Relaxed structures: R-3m CdCN2(11-20) on R-3m BaGeF6(11-20)

2 cells of CdCN2(11-20) on 2 of BaGeF6(11-20), with [2-201] along [1-102]; the film is strained by +2.9% and −3.2% in the plane and +0.8% along its normal. The learned potential PET-MAD placed the film on the substrate, for up to three pairs of terminations. DFT then relaxed up to 6 Å on each side of the interface, with the rest of the substrate held and the rest of the film rigid, and the same atoms of each slab alone.

The interface (10 Ba, 22 C, 22 Cd, 60 F, 10 Ge and 44 N atoms), relaxed in r2SCAN+rVV10:
168
Lattice="-1.3614 6.157 0 -9.6243 0 0 0 0 50.4" pbc="T T F"
F -9.018 2.369 6.811
F -4.206 2.369 6.811
F -6.782 3.779 6.81
F -1.97 3.779 6.81
F -7.071 1.449 8.023
F -2.259 1.449 8.023
Ge -7.898 3.074 7.996
Ge -3.086 3.074 7.996
F -8.723 4.699 8.026
F -3.91 4.699 8.026
Ba -10.983 6.154 8.162
Ba -6.171 6.154 8.162
F -9.006 2.46 9.307
F -4.194 2.46 9.307
F -6.787 3.693 9.304
F -1.975 3.693 9.304
F -6.068 0.586 10.511
F -1.256 0.586 10.511
F -9.729 5.569 10.512
F -4.917 5.569 10.512
Ba -5.493 3.077 11.702
Ba -0.681 3.077 11.702
F -7.947 1.641 11.757
F -3.134 1.641 11.757
F -7.849 4.512 11.759
F -3.037 4.512 11.759
Ge -8.579 6.155 11.772
Ge -3.767 6.155 11.772
F -6.059 0.587 13.013
F -1.247 0.587 13.013
F -9.739 5.57 13.013
F -4.926 5.57 13.013
F -9.058 2.491 14.14
F -4.246 2.491 14.14
F -6.74 3.666 14.14
F -1.928 3.666 14.14
Ba -4.812 0 15.394
Ba 0 0 15.394
F -7.163 1.429 15.394
F -2.351 1.429 15.394
Ge -7.899 3.079 15.394
Ge -3.087 3.079 15.394
F -8.634 4.728 15.394
F -3.822 4.728 15.394
F -9.058 2.491 16.648
F -4.246 2.491 16.648
F -6.74 3.666 16.648
F -1.928 3.666 16.648
F -6.059 0.587 17.776
F -1.247 0.587 17.776
F -9.739 5.57 17.776
F -4.926 5.57 17.776
Ge -7.238 0.014 19.024
F -7.952 1.668 19.012
Ba -5.493 3.079 19
F -3.033 4.489 19.01
Ge -3.747 6.142 19.024
F -3.147 1.618 19.055
Ba -0.681 3.079 19.1
F -7.838 4.538 19.053
F -6.077 0.635 20.274
F -1.248 0.554 20.277
F -4.908 5.522 20.274
F -9.736 5.602 20.279
F -4.227 2.508 21.429
F -6.761 3.655 21.427
F -9.036 2.411 21.527
F -1.951 3.752 21.523
Ba -4.81 0.003 22.493
F -2.285 1.397 22.589
F -8.698 4.766 22.591
Ge -3.078 3.025 22.713
Ge -7.906 3.137 22.714
F -7.078 1.55 22.875
F -3.905 4.611 22.877
Ba -9.622 0.003 23.103
F -4.175 2.2 23.919
F -6.804 3.961 23.916
F -9.046 2.681 24.018
F -1.934 3.482 24.014
N -7.938 0.085 25.501
N -3.036 6.08 25.499
C -7.543 1.202 25.878
Cd -2.753 1.848 25.95
C -3.43 4.963 25.878
Cd -8.219 4.317 25.95
N -7.228 2.313 26.264
N -3.744 3.851 26.265
Cd -9.617 0.004 27.461
C -4.804 0.004 27.539
N -4.219 1.08 27.556
Cd -5.486 3.082 27.59
N -6.752 5.085 27.555
N -1.185 1.971 27.65
C -10.297 3.082 27.662
N -9.786 4.193 27.651
N -8.166 0.499 29.3
N -2.805 5.667 29.3
Cd -2.738 1.503 29.375
C -7.57 1.571 29.36
N -6.976 2.641 29.417
N -3.996 3.524 29.417
C -3.402 4.595 29.36
Cd -8.233 4.663 29.375
Cd -9.617 0.004 31.133
C -4.804 0.005 31.133
N -4.169 1.055 31.134
N -1.306 2.033 31.133
C -10.297 3.084 31.133
Cd -5.486 3.083 31.133
N -9.662 4.134 31.134
N -6.799 5.112 31.133
N -8.184 0.494 32.914
C -7.551 1.544 32.914
Cd -2.739 1.543 32.914
N -6.916 2.594 32.916
N -4.053 3.573 32.914
Cd -8.232 4.622 32.914
C -3.419 4.623 32.914
N -2.784 5.673 32.916
Cd -9.617 0.004 34.695
C -4.804 0.005 34.695
N -4.169 1.055 34.696
N -1.306 2.033 34.695
C -10.297 3.084 34.695
Cd -5.486 3.083 34.695
N -9.662 4.134 34.696
N -6.799 5.112 34.695
N -8.184 0.494 36.476
C -7.551 1.544 36.476
Cd -2.739 1.543 36.476
N -6.916 2.594 36.477
N -4.053 3.573 36.476
Cd -8.232 4.622 36.476
C -3.419 4.623 36.476
N -2.784 5.673 36.477
Cd -9.617 0.004 38.257
C -4.804 0.005 38.257
N -4.169 1.055 38.258
N -1.306 2.033 38.257
C -10.297 3.084 38.257
Cd -5.486 3.083 38.257
N -9.662 4.134 38.258
N -6.799 5.112 38.257
N -8.142 0.474 40.039
C -7.549 1.548 40.037
Cd -2.738 1.545 39.995
N -6.954 2.621 40.048
N -4.011 3.553 40.039
Cd -8.23 4.624 39.995
C -3.418 4.626 40.037
N -2.823 5.699 40.048
C -4.797 0.013 41.736
N -4.3 1.129 41.734
N -1.163 1.977 41.72
C -10.29 3.092 41.736
N -9.793 4.207 41.734
N -6.656 5.056 41.72
Cd -9.611 0.012 41.937
Cd -5.479 3.091 41.937
Cd -2.731 1.557 43.362
Cd -8.224 4.636 43.362
N -7.893 0.382 43.576
C -7.538 1.558 43.594
N -7.186 2.735 43.585
N -3.761 3.46 43.576
C -3.407 4.637 43.594
N -3.054 5.813 43.585

The strained slab of R-3m CdCN2(11-20) alone (22 C, 22 Cd and 44 N atoms), relaxed in r2SCAN+rVV10:
88
Lattice="-1.3614 6.157 0 -9.6243 0 0 0 0 32" pbc="T T F"
N -7.9 0.372 7.148
C -7.549 1.549 7.12
N -7.197 2.725 7.144
N -3.769 3.45 7.148
C -3.418 4.627 7.12
N -3.066 5.804 7.144
Cd -2.738 1.548 7.285
Cd -8.23 4.626 7.285
Cd -9.616 0.007 8.794
Cd -5.485 3.086 8.795
C -4.804 0.007 8.946
N -4.268 1.106 8.944
N -1.209 1.986 8.947
C -10.297 3.085 8.946
N -9.761 4.184 8.944
N -6.702 5.065 8.947
N -8.155 0.474 10.655
C -7.552 1.544 10.658
Cd -2.74 1.544 10.694
N -6.949 2.613 10.653
N -4.024 3.553 10.655
Cd -8.232 4.623 10.694
C -3.42 4.622 10.658
N -2.817 5.692 10.653
Cd -9.618 0.004 12.438
C -4.806 0.005 12.438
N -4.17 1.055 12.439
N -1.307 2.033 12.438
C -10.298 3.083 12.438
Cd -5.487 3.082 12.438
N -9.663 4.133 12.439
N -6.8 5.112 12.438
N -8.185 0.494 14.219
C -7.552 1.544 14.219
Cd -2.74 1.543 14.219
N -6.917 2.594 14.22
N -4.054 3.572 14.219
Cd -8.233 4.622 14.219
C -3.42 4.623 14.219
N -2.785 5.673 14.22
Cd -9.618 0.004 16
C -4.806 0.005 16
N -4.17 1.055 16.001
N -1.307 2.033 16
C -10.298 3.083 16
Cd -5.487 3.082 16
N -9.663 4.133 16.001
N -6.8 5.112 16
N -8.185 0.494 17.781
C -7.552 1.544 17.781
Cd -2.74 1.543 17.781
N -6.917 2.594 17.782
N -4.054 3.572 17.781
Cd -8.233 4.622 17.781
C -3.42 4.623 17.781
N -2.785 5.673 17.782
Cd -9.618 0.004 19.562
C -4.806 0.005 19.562
N -4.17 1.055 19.563
N -1.307 2.033 19.562
C -10.298 3.083 19.562
Cd -5.487 3.082 19.562
N -9.663 4.133 19.563
N -6.8 5.112 19.562
N -8.143 0.474 21.344
C -7.55 1.548 21.342
Cd -2.739 1.545 21.3
N -4.012 3.552 21.344
Cd -8.232 4.624 21.3
C -3.419 4.626 21.342
N -6.955 2.621 21.353
N -2.824 5.699 21.353
C -4.798 0.013 23.041
N -4.301 1.129 23.039
N -1.164 1.977 23.025
C -10.291 3.092 23.041
N -9.794 4.207 23.039
N -6.657 5.055 23.025
Cd -9.612 0.012 23.242
Cd -5.481 3.091 23.242
Cd -2.732 1.557 24.667
Cd -8.225 4.635 24.667
N -7.894 0.382 24.881
C -7.539 1.558 24.899
N -7.187 2.735 24.89
N -3.763 3.46 24.881
C -3.408 4.636 24.899
N -3.055 5.813 24.89
